Relaxed structures from a DFT study of P at the Σ3 (112)[1-10] symmetric tilt grain boundary in fcc Cu

They can include metastable forms and reference structures, such as a clean host or a free molecule. Learned potentials proposed many of the starting structures, and made any amorphous part.

A periodic cell (Cu231P), relaxed in r2SCAN with the first 20 atoms held:
232
Lattice="5.0567 6.1932 0 -5.0567 6.1932 0 0 0 42.5377" pbc="T T T"
Cu 0 0.061 0.922
Cu -1.264 4.151 0.874
Cu 1.264 4.15 0.874
Cu -2.528 6.254 0.922
Cu 0 6.254 0.922
Cu 2.528 6.254 0.922
Cu -1.264 10.344 0.874
Cu 1.264 10.344 0.874
Cu -2.529 3.63 40.982
Cu 0 3.63 40.982
Cu 2.529 3.63 40.982
Cu 0 9.823 40.982
Cu -3.793 5.758 41.424
Cu -1.264 5.758 41.424
Cu 1.264 5.758 41.424
Cu 3.793 5.758 41.424
Cu -1.264 1.926 42.401
Cu 1.264 1.926 42.401
Cu -1.264 8.119 42.401
Cu 1.264 8.119 42.401
Cu 0.001 2.322 2.025
Cu -2.527 8.515 2.025
Cu 0.001 8.515 2.025
Cu 2.53 8.515 2.025
Cu -3.791 6.563 2.954
Cu -1.263 6.563 2.954
Cu 1.266 6.563 2.954
Cu 3.794 6.562 2.954
Cu -2.526 4.477 3.248
Cu 0.003 4.477 3.248
Cu 2.531 4.476 3.249
Cu 0.003 10.67 3.249
Cu -1.262 2.504 4.212
Cu 1.266 2.504 4.211
Cu -1.262 8.697 4.212
Cu 1.266 8.697 4.212
Cu 0.001 0.444 5.027
Cu -2.528 6.637 5.027
Cu 0.001 6.637 5.027
Cu 2.529 6.637 5.027
Cu -1.264 4.572 5.564
Cu 1.264 4.572 5.565
Cu -1.264 10.765 5.565
Cu 1.265 10.765 5.565
Cu 0 2.53 6.399
Cu -2.529 8.724 6.399
Cu 0 8.724 6.398
Cu 2.528 8.724 6.399
Cu -3.794 6.649 7.157
Cu -1.266 6.649 7.156
Cu 1.263 6.649 7.157
Cu 3.791 6.649 7.156
Cu -2.531 4.586 7.806
Cu -0.004 4.586 7.806
Cu 2.525 4.586 7.806
Cu -0.003 10.78 7.806
Cu -1.268 2.528 8.584
Cu 1.261 2.528 8.584
Cu -1.267 8.721 8.584
Cu 1.261 8.721 8.585
Cu -0.005 0.458 9.321
Cu -2.533 6.651 9.32
Cu -0.004 6.651 9.32
Cu 2.525 6.651 9.321
Cu -1.27 4.587 10.018
Cu 1.258 4.587 10.015
Cu -1.27 10.781 10.016
Cu 1.259 10.781 10.015
Cu -0.007 2.524 10.771
Cu -2.534 8.718 10.771
Cu -0.006 8.718 10.771
Cu 2.523 8.717 10.77
Cu -3.8 6.651 11.497
Cu -1.271 6.651 11.497
Cu 1.258 6.651 11.498
Cu 3.785 6.651 11.502
Cu -2.536 4.584 12.212
Cu -0.008 4.585 12.212
Cu 2.519 4.586 12.211
Cu -0.007 10.779 12.211
Cu -1.273 2.52 12.966
Cu 1.253 2.52 12.961
Cu -1.272 8.714 12.963
Cu 1.258 8.713 12.961
Cu -0.006 0.456 13.685
Cu -2.537 6.647 13.678
Cu -0.01 6.647 13.678
Cu 2.516 6.649 13.686
Cu -1.274 4.582 14.403
Cu 1.25 4.58 14.4
Cu -1.274 10.779 14.395
Cu 1.258 10.774 14.4
Cu -0.012 2.521 15.168
Cu -2.542 8.71 15.153
Cu -0.008 8.71 15.153
Cu 2.519 8.714 15.168
Cu -3.797 6.647 15.862
Cu -1.276 6.648 15.86
Cu 1.245 6.647 15.863
Cu 3.781 6.66 15.859
Cu -2.54 4.576 16.596
Cu -0.014 4.577 16.596
Cu 2.516 4.58 16.568
Cu -0.012 10.774 16.568
Cu -1.278 8.72 17.347
Cu -1.278 2.539 17.395
Cu 1.257 2.498 17.368
Cu 1.244 8.692 17.369
Cu -0.019 0.447 18.015
Cu -2.546 6.633 18.029
Cu -0.01 6.634 18.031
Cu 2.52 6.639 18.015
Cu -1.277 10.746 18.749
Cu 1.289 4.52 18.75
Cu -1.277 4.604 18.829
Cu 1.213 10.714 18.752
Cu -0.01 2.511 19.625
Cu 2.511 8.702 19.627
Cu -2.531 8.677 19.676
Cu -0.022 8.675 19.679
Cu -3.829 6.597 20.131
Cu 1.272 6.593 20.131
Cu 3.778 6.61 20.146
P -1.281 6.67 20.117
Cu 1.26 4.067 21.147
Cu -1.279 10.308 21.136
Cu 1.239 10.26 21.148
Cu -1.279 3.985 21.186
Cu -2.517 5.986 22.046
Cu -0.041 5.986 22.045
Cu 2.507 5.988 22.102
Cu -0.008 12.182 22.101
Cu -1.278 8.122 22.325
Cu -1.279 1.869 22.399
Cu 1.24 1.896 22.356
Cu 1.26 8.088 22.357
Cu -2.546 3.849 23.338
Cu -0.011 3.849 23.338
Cu 2.518 3.846 23.331
Cu -0.018 10.04 23.331
Cu -3.791 5.895 24.141
Cu -1.278 5.896 24.147
Cu 1.234 5.894 24.141
Cu 3.778 5.892 24.164
Cu -0.01 1.762 24.682
Cu -2.537 7.96 24.659
Cu -0.016 7.959 24.66
Cu 2.513 7.955 24.683
Cu -1.277 3.795 25.519
Cu 1.255 3.795 25.516
Cu -1.277 9.988 25.522
Cu 1.248 9.989 25.516
Cu -2.539 5.862 26.272
Cu -0.013 5.862 26.272
Cu 2.511 5.86 26.271
Cu -0.007 12.054 26.271
Cu -1.274 1.723 26.919
Cu 1.257 1.725 26.914
Cu -1.275 7.92 26.911
Cu 1.25 7.919 26.914
Cu -2.54 3.775 27.696
Cu -0.009 3.775 27.696
Cu 2.517 3.775 27.7
Cu -0.011 9.968 27.7
Cu -3.801 5.838 28.433
Cu -1.274 5.839 28.432
Cu 1.253 5.838 28.433
Cu 3.783 5.838 28.429
Cu -0.007 1.702 29.125
Cu -2.536 7.896 29.125
Cu -0.009 7.897 29.126
Cu 2.519 7.896 29.126
Cu -1.272 3.758 29.877
Cu 1.256 3.758 29.881
Cu -1.272 9.952 29.88
Cu 1.256 9.951 29.881
Cu -2.535 5.819 30.609
Cu -0.008 5.819 30.609
Cu 2.521 5.819 30.608
Cu -0.008 12.012 30.608
Cu -1.271 1.684 31.319
Cu 1.258 1.684 31.321
Cu -1.271 7.877 31.32
Cu 1.257 7.877 31.321
Cu -2.534 3.741 32.065
Cu -0.007 3.741 32.065
Cu 2.522 3.74 32.065
Cu -0.007 9.934 32.065
Cu -3.799 5.798 32.79
Cu -1.27 5.799 32.791
Cu 1.259 5.799 32.79
Cu 3.787 5.799 32.791
Cu -0.005 1.666 33.505
Cu -2.533 7.859 33.505
Cu -0.005 7.859 33.506
Cu 2.524 7.859 33.505
Cu -1.268 3.723 34.258
Cu 1.26 3.723 34.256
Cu -1.268 9.916 34.257
Cu 1.26 9.916 34.256
Cu -2.532 5.78 34.972
Cu -0.003 5.781 34.972
Cu 2.525 5.781 34.972
Cu -0.003 11.974 34.972
Cu -1.267 1.649 35.685
Cu 1.262 1.649 35.685
Cu -1.267 7.842 35.686
Cu 1.261 7.842 35.685
Cu -2.531 3.705 36.46
Cu -0.002 3.706 36.46
Cu 2.526 3.706 36.459
Cu -0.002 9.898 36.459
Cu -3.794 5.759 37.148
Cu -1.266 5.759 37.148
Cu 1.263 5.759 37.148
Cu 3.791 5.759 37.148
Cu -0.001 1.633 37.855
Cu -2.529 7.826 37.856
Cu -0.001 7.826 37.856
Cu 2.527 7.826 37.855
Cu -1.264 3.685 38.684
Cu 1.264 3.686 38.685
Cu -1.265 9.879 38.683
Cu 1.264 9.879 38.685
Cu -2.528 5.734 39.307
Cu 0 5.734 39.307
Cu 2.528 5.734 39.307
Cu 0 11.928 39.307
Cu -1.263 1.614 40.013
Cu 1.265 1.615 40.013
Cu -1.263 7.807 40.013
Cu 1.266 7.807 40.013

A periodic cell (Cu231P), relaxed in r2SCAN with the first 20 atoms held:
232
Lattice="5.0567 6.1932 0 -5.0567 6.1932 0 0 0 42.5377" pbc="T T T"
Cu 0 0.061 0.922
Cu -1.264 4.151 0.874
Cu 1.264 4.15 0.874
Cu -2.528 6.254 0.922
Cu 0 6.254 0.922
Cu 2.528 6.254 0.922
Cu -1.264 10.344 0.874
Cu 1.264 10.344 0.874
Cu -2.529 3.63 40.982
Cu 0 3.63 40.982
Cu 2.529 3.63 40.982
Cu 0 9.823 40.982
Cu -3.793 5.758 41.424
Cu -1.264 5.758 41.424
Cu 1.264 5.758 41.424
Cu 3.793 5.758 41.424
Cu -1.264 1.926 42.401
Cu 1.264 1.926 42.401
Cu -1.264 8.119 42.401
Cu 1.264 8.119 42.401
Cu 0.001 2.322 2.025
Cu -2.527 8.515 2.025
Cu 0.002 8.516 2.026
Cu 2.53 8.516 2.024
Cu -3.791 6.564 2.954
Cu -1.262 6.564 2.954
Cu 1.266 6.564 2.955
Cu 3.794 6.564 2.955
Cu -2.526 4.478 3.249
Cu 0.003 4.478 3.248
Cu 2.531 4.478 3.247
Cu 0.003 10.671 3.249
Cu -1.262 2.506 4.212
Cu 1.267 2.506 4.212
Cu -1.262 8.699 4.213
Cu 1.267 8.699 4.212
Cu 0.002 0.446 5.028
Cu -2.527 6.639 5.028
Cu 0.001 6.639 5.028
Cu 2.53 6.639 5.029
Cu -1.264 4.574 5.566
Cu 1.265 4.574 5.565
Cu -1.264 10.767 5.565
Cu 1.265 10.767 5.566
Cu 0 2.533 6.399
Cu -2.528 8.726 6.4
Cu 0 8.726 6.399
Cu 2.529 8.726 6.4
Cu -3.793 6.651 7.158
Cu -1.265 6.651 7.158
Cu 1.263 6.651 7.158
Cu 3.792 6.651 7.158
Cu -2.531 4.588 7.808
Cu -0.002 4.588 7.808
Cu 2.526 4.588 7.807
Cu -0.003 10.781 7.808
Cu -1.267 2.53 8.586
Cu 1.261 2.53 8.586
Cu -1.266 8.723 8.586
Cu 1.262 8.723 8.586
Cu -0.003 0.46 9.323
Cu -2.532 6.653 9.322
Cu -0.004 6.653 9.323
Cu 2.525 6.652 9.322
Cu -1.269 4.589 10.017
Cu 1.259 4.589 10.018
Cu -1.269 10.782 10.018
Cu 1.259 10.782 10.017
Cu -0.005 2.526 10.774
Cu -2.534 8.719 10.772
Cu -0.005 8.719 10.774
Cu 2.524 8.719 10.774
Cu -3.798 6.653 11.502
Cu -1.271 6.653 11.502
Cu 1.258 6.653 11.501
Cu 3.787 6.652 11.501
Cu -2.535 4.586 12.211
Cu -0.008 4.587 12.212
Cu 2.521 4.586 12.212
Cu -0.006 10.78 12.212
Cu -1.272 2.522 12.969
Cu 1.257 2.522 12.965
Cu -1.272 8.715 12.965
Cu 1.257 8.716 12.969
Cu -0.007 0.458 13.683
Cu -2.537 6.65 13.687
Cu -0.009 6.651 13.683
Cu 2.52 6.65 13.683
Cu -1.275 4.583 14.399
Cu 1.254 4.582 14.397
Cu -1.272 10.776 14.398
Cu 1.256 10.777 14.4
Cu -0.007 2.518 15.169
Cu -2.538 8.709 15.167
Cu -0.012 8.712 15.169
Cu 2.519 8.711 15.175
Cu -3.806 6.651 15.868
Cu -1.272 6.651 15.867
Cu 1.253 6.65 15.861
Cu 3.783 6.65 15.861
Cu -2.54 4.58 16.582
Cu -0.013 4.58 16.575
Cu 2.517 4.577 16.571
Cu -0.009 10.773 16.576
Cu -1.271 2.516 17.387
Cu 1.254 2.514 17.389
Cu -1.279 8.707 17.389
Cu 1.247 8.71 17.387
Cu -0.019 0.462 18.037
Cu -2.542 6.653 18.025
Cu -0.007 6.655 18.036
Cu 2.515 6.653 18.024
Cu 1.25 4.568 18.734
Cu -1.275 10.762 18.735
Cu -1.273 4.57 18.751
Cu 1.248 10.763 18.752
Cu 2.514 8.737 19.645
Cu -0.004 2.531 19.689
Cu -2.542 8.724 19.685
Cu -0.024 8.726 19.689
Cu -3.801 6.604 20.141
Cu -1.285 6.605 20.141
Cu 1.25 6.619 20.161
Cu 3.775 6.619 20.163
Cu -1.285 4.138 21.144
Cu 1.248 4.193 21.129
Cu 1.256 10.331 21.144
Cu -1.28 10.387 21.128
Cu -0.055 6.048 22.132
P 2.512 6.046 22.098
Cu -2.543 6.056 22.136
Cu 0.026 12.239 22.132
Cu 1.249 1.984 22.222
Cu -1.275 8.179 22.218
Cu -1.288 1.928 22.29
Cu 1.265 8.121 22.288
Cu -0.037 3.849 23.325
Cu -2.543 3.868 23.33
Cu 2.515 3.89 23.299
Cu 0.01 10.041 23.324
Cu 1.267 5.915 24.144
Cu 3.762 5.916 24.145
Cu -3.806 5.896 24.192
Cu -1.28 5.896 24.192
Cu -0.01 1.774 24.64
Cu -2.542 7.987 24.595
Cu -0.017 7.967 24.638
Cu 2.515 8.002 24.698
Cu -1.273 3.803 25.523
Cu 1.254 3.803 25.498
Cu -1.28 9.995 25.497
Cu 1.246 9.996 25.523
Cu -2.541 5.871 26.287
Cu 0.002 5.87 26.27
Cu 2.516 5.869 26.279
Cu -0.027 12.062 26.271
Cu -1.271 1.733 26.911
Cu 1.257 1.734 26.89
Cu -1.279 7.926 26.889
Cu 1.249 7.926 26.91
Cu -2.539 3.781 27.699
Cu -0.005 3.779 27.69
Cu 2.518 3.779 27.69
Cu -0.016 9.972 27.691
Cu -3.808 5.843 28.428
Cu -1.269 5.843 28.427
Cu 1.255 5.842 28.435
Cu 3.782 5.843 28.435
Cu -0.006 1.708 29.116
Cu -2.537 7.899 29.111
Cu -0.011 7.901 29.116
Cu 2.519 7.901 29.118
Cu -1.271 3.762 29.876
Cu 1.256 3.762 29.876
Cu -1.273 9.955 29.876
Cu 1.253 9.955 29.876
Cu -2.536 5.823 30.6
Cu -0.008 5.822 30.607
Cu 2.521 5.823 30.608
Cu -0.008 12.015 30.608
Cu -1.271 1.687 31.315
Cu 1.258 1.687 31.314
Cu -1.272 7.88 31.313
Cu 1.257 7.88 31.314
Cu -2.535 3.744 32.06
Cu -0.006 3.744 32.063
Cu 2.522 3.744 32.061
Cu -0.007 9.936 32.063
Cu -3.797 5.801 32.786
Cu -1.271 5.801 32.786
Cu 1.258 5.801 32.789
Cu 3.787 5.801 32.789
Cu -0.005 1.668 33.501
Cu -2.533 7.861 33.501
Cu -0.005 7.861 33.501
Cu 2.523 7.861 33.501
Cu -1.269 3.724 34.254
Cu 1.261 3.725 34.255
Cu -1.269 9.918 34.255
Cu 1.26 9.918 34.254
Cu -2.532 5.782 34.97
Cu -0.004 5.782 34.969
Cu 2.525 5.782 34.971
Cu -0.003 11.976 34.969
Cu -1.267 1.651 35.683
Cu 1.261 1.651 35.683
Cu -1.267 7.844 35.682
Cu 1.261 7.844 35.682
Cu -2.531 3.706 36.458
Cu -0.002 3.707 36.457
Cu 2.526 3.707 36.459
Cu -0.003 9.9 36.458
Cu -3.794 5.76 37.146
Cu -1.266 5.76 37.146
Cu 1.262 5.76 37.146
Cu 3.791 5.761 37.146
Cu -0.001 1.633 37.854
Cu -2.529 7.827 37.854
Cu -0.001 7.827 37.854
Cu 2.527 7.827 37.854
Cu -1.265 3.686 38.682
Cu 1.264 3.686 38.683
Cu -1.264 9.879 38.684
Cu 1.263 9.879 38.682
Cu -2.528 5.735 39.306
Cu 0 5.735 39.306
Cu 2.528 5.735 39.306
Cu 0 11.928 39.306
Cu -1.263 1.614 40.013
Cu 1.265 1.615 40.013
Cu -1.263 7.808 40.012
Cu 1.265 7.808 40.013

A periodic cell (Cu231P), relaxed in r2SCAN with the first 20 atoms held:
232
Lattice="5.0567 6.1932 0 -5.0567 6.1932 0 0 0 42.5377" pbc="T T T"
Cu 0 0.061 0.922
Cu -1.264 4.151 0.874
Cu 1.264 4.15 0.874
Cu -2.528 6.254 0.922
Cu 0 6.254 0.922
Cu 2.528 6.254 0.922
Cu -1.264 10.344 0.874
Cu 1.264 10.344 0.874
Cu -2.529 3.63 40.982
Cu 0 3.63 40.982
Cu 2.529 3.63 40.982
Cu 0 9.823 40.982
Cu -3.793 5.758 41.424
Cu -1.264 5.758 41.424
Cu 1.264 5.758 41.424
Cu 3.793 5.758 41.424
Cu -1.264 1.926 42.401
Cu 1.264 1.926 42.401
Cu -1.264 8.119 42.401
Cu 1.264 8.119 42.401
Cu 0.002 2.33 2.025
Cu -2.527 8.523 2.024
Cu 0.002 8.523 2.025
Cu 2.53 8.523 2.025
Cu -3.791 6.583 2.959
Cu -1.262 6.582 2.959
Cu 1.266 6.582 2.96
Cu 3.794 6.582 2.959
Cu -2.525 4.497 3.237
Cu 0.003 4.497 3.237
Cu 2.532 4.497 3.236
Cu 0.003 10.691 3.236
Cu -1.262 2.538 4.21
Cu 1.267 2.538 4.211
Cu -1.261 8.731 4.211
Cu 1.267 8.731 4.211
Cu 0.002 0.49 5.033
Cu -2.527 6.683 5.032
Cu 0.002 6.683 5.032
Cu 2.53 6.683 5.033
Cu -1.263 4.618 5.557
Cu 1.265 4.619 5.556
Cu -1.263 10.812 5.555
Cu 1.265 10.812 5.557
Cu 0.001 2.586 6.399
Cu -2.527 8.778 6.399
Cu 0 8.778 6.399
Cu 2.53 8.778 6.399
Cu -3.793 6.708 7.16
Cu -1.265 6.708 7.16
Cu 1.264 6.708 7.16
Cu 3.792 6.709 7.161
Cu -2.53 4.648 7.804
Cu -0.002 4.648 7.804
Cu 2.527 4.648 7.803
Cu -0.002 10.841 7.803
Cu -1.266 2.596 8.585
Cu 1.262 2.595 8.585
Cu -1.266 8.789 8.586
Cu 1.262 8.788 8.585
Cu -0.003 0.529 9.324
Cu -2.531 6.722 9.324
Cu -0.003 6.722 9.324
Cu 2.525 6.722 9.324
Cu -3.797 4.662 10.016
Cu -1.268 4.662 10.016
Cu 1.26 4.662 10.015
Cu 3.788 4.662 10.015
Cu -0.004 2.603 10.774
Cu -2.533 8.796 10.774
Cu -0.004 8.796 10.774
Cu 2.524 8.796 10.774
Cu -3.797 6.734 11.504
Cu -1.27 6.734 11.503
Cu 1.258 6.734 11.504
Cu 3.788 6.734 11.503
Cu -2.535 4.671 12.21
Cu -0.006 4.671 12.21
Cu 2.522 4.671 12.211
Cu -0.007 10.864 12.211
Cu -1.271 2.61 12.969
Cu 1.257 2.61 12.969
Cu -1.271 8.804 12.967
Cu 1.258 8.804 12.969
Cu -0.007 0.549 13.686
Cu -2.535 6.742 13.688
Cu -0.009 6.743 13.688
Cu 2.521 6.743 13.686
Cu -3.801 4.679 14.397
Cu -1.273 4.678 14.397
Cu 1.255 4.679 14.396
Cu 3.784 4.678 14.397
Cu -0.009 2.617 15.175
Cu -2.537 8.81 15.172
Cu -0.01 8.81 15.172
Cu 2.52 8.811 15.175
Cu -3.801 6.755 15.867
Cu -1.274 6.753 15.874
Cu 1.254 6.755 15.867
Cu 3.783 6.753 15.865
Cu -2.54 4.686 16.573
Cu -0.01 4.685 16.572
Cu 2.516 4.684 16.57
Cu -0.009 10.878 16.571
Cu -1.275 2.625 17.401
Cu 1.254 2.627 17.4
Cu -1.275 8.815 17.398
Cu 1.253 8.82 17.4
Cu -0.011 0.575 18.032
Cu -2.545 6.77 18.043
Cu -0.006 6.77 18.042
Cu 2.517 6.768 18.031
Cu -3.804 4.691 18.738
Cu -1.276 4.695 18.727
Cu 1.252 4.692 18.737
Cu 3.78 4.687 18.72
Cu -0.012 2.669 19.697
Cu -2.544 8.858 19.698
Cu -0.009 8.859 19.699
Cu 2.515 8.863 19.697
Cu -3.819 6.724 20.173
Cu -1.276 6.734 20.157
Cu 1.266 6.724 20.172
Cu 3.78 6.713 20.153
Cu -1.276 4.402 21.107
Cu 1.259 4.38 21.131
Cu -1.276 10.564 21.103
Cu 1.245 10.575 21.132
Cu -1.277 2.176 22.018
Cu 1.265 2.145 22.099
Cu -1.277 8.333 22.103
Cu 1.239 8.339 22.097
Cu -0.029 0.051 22.248
Cu -2.541 6.225 22.211
Cu -0.012 6.226 22.21
Cu 2.531 6.243 22.246
Cu -2.536 3.915 23.281
Cu -0.019 3.917 23.281
Cu 2.517 3.942 23.285
Cu -0.015 10.135 23.285
Cu -3.774 5.842 24.245
Cu 1.219 5.843 24.244
Cu -1.277 5.855 24.239
P 3.779 5.834 24.252
Cu -0.026 1.718 24.465
Cu 2.534 7.911 24.464
Cu -2.542 7.954 24.477
Cu -0.01 7.955 24.474
Cu -1.277 3.7 25.474
Cu 1.22 3.679 25.48
Cu -1.276 9.918 25.467
Cu 1.283 9.871 25.48
Cu -2.537 5.765 26.313
Cu -0.017 5.765 26.313
Cu 2.524 5.775 26.284
Cu -0.021 11.969 26.285
Cu 1.253 1.635 26.832
Cu -1.276 7.849 26.81
Cu 1.252 7.828 26.831
Cu -1.276 1.668 26.87
Cu -2.541 3.685 27.677
Cu -0.011 3.686 27.677
Cu 2.516 3.683 27.661
Cu -0.01 9.875 27.661
Cu -3.813 5.757 28.423
Cu -1.275 5.761 28.434
Cu 1.262 5.757 28.422
Cu 3.782 5.755 28.428
Cu -0.006 1.625 29.084
Cu -2.536 7.819 29.073
Cu -0.012 7.818 29.073
Cu 2.516 7.818 29.084
Cu -1.274 3.682 29.861
Cu 1.258 3.679 29.855
Cu -1.273 9.873 29.856
Cu 1.252 9.872 29.856
Cu -2.541 5.747 30.591
Cu -0.004 5.747 30.59
Cu 2.521 5.746 30.595
Cu -0.009 11.94 30.596
Cu -1.272 1.616 31.289
Cu 1.258 1.617 31.29
Cu -1.272 7.808 31.287
Cu 1.255 7.809 31.29
Cu -2.537 3.677 32.047
Cu -0.006 3.678 32.047
Cu 2.521 3.677 32.047
Cu -0.007 9.87 32.047
Cu -3.799 5.742 32.777
Cu -1.271 5.742 32.771
Cu 1.258 5.741 32.776
Cu 3.786 5.742 32.776
Cu -0.006 1.613 33.485
Cu -2.534 7.806 33.486
Cu -0.006 7.805 33.485
Cu 2.523 7.806 33.485
Cu -1.269 3.675 34.241
Cu 1.259 3.675 34.243
Cu -1.269 9.868 34.241
Cu 1.259 9.867 34.243
Cu -2.531 5.737 34.959
Cu -0.005 5.737 34.959
Cu 2.525 5.737 34.96
Cu -0.004 11.93 34.96
Cu -1.267 1.61 35.672
Cu 1.261 1.61 35.672
Cu -1.267 7.804 35.673
Cu 1.261 7.803 35.672
Cu -2.531 3.672 36.449
Cu -0.003 3.672 36.449
Cu 2.526 3.672 36.449
Cu -0.003 9.866 36.449
Cu -3.794 5.73 37.139
Cu -1.266 5.73 37.14
Cu 1.262 5.73 37.139
Cu 3.791 5.731 37.141
Cu -0.001 1.609 37.849
Cu -2.53 7.801 37.849
Cu -0.001 7.802 37.849
Cu 2.527 7.802 37.849
Cu -1.265 3.668 38.677
Cu 1.264 3.668 38.676
Cu -1.265 9.862 38.677
Cu 1.263 9.862 38.676
Cu -2.529 5.72 39.304
Cu 0 5.72 39.304
Cu 2.528 5.72 39.304
Cu 0 11.914 39.304
Cu -1.263 1.607 40.011
Cu 1.265 1.607 40.011
Cu -1.263 7.8 40.011
Cu 1.265 7.8 40.011
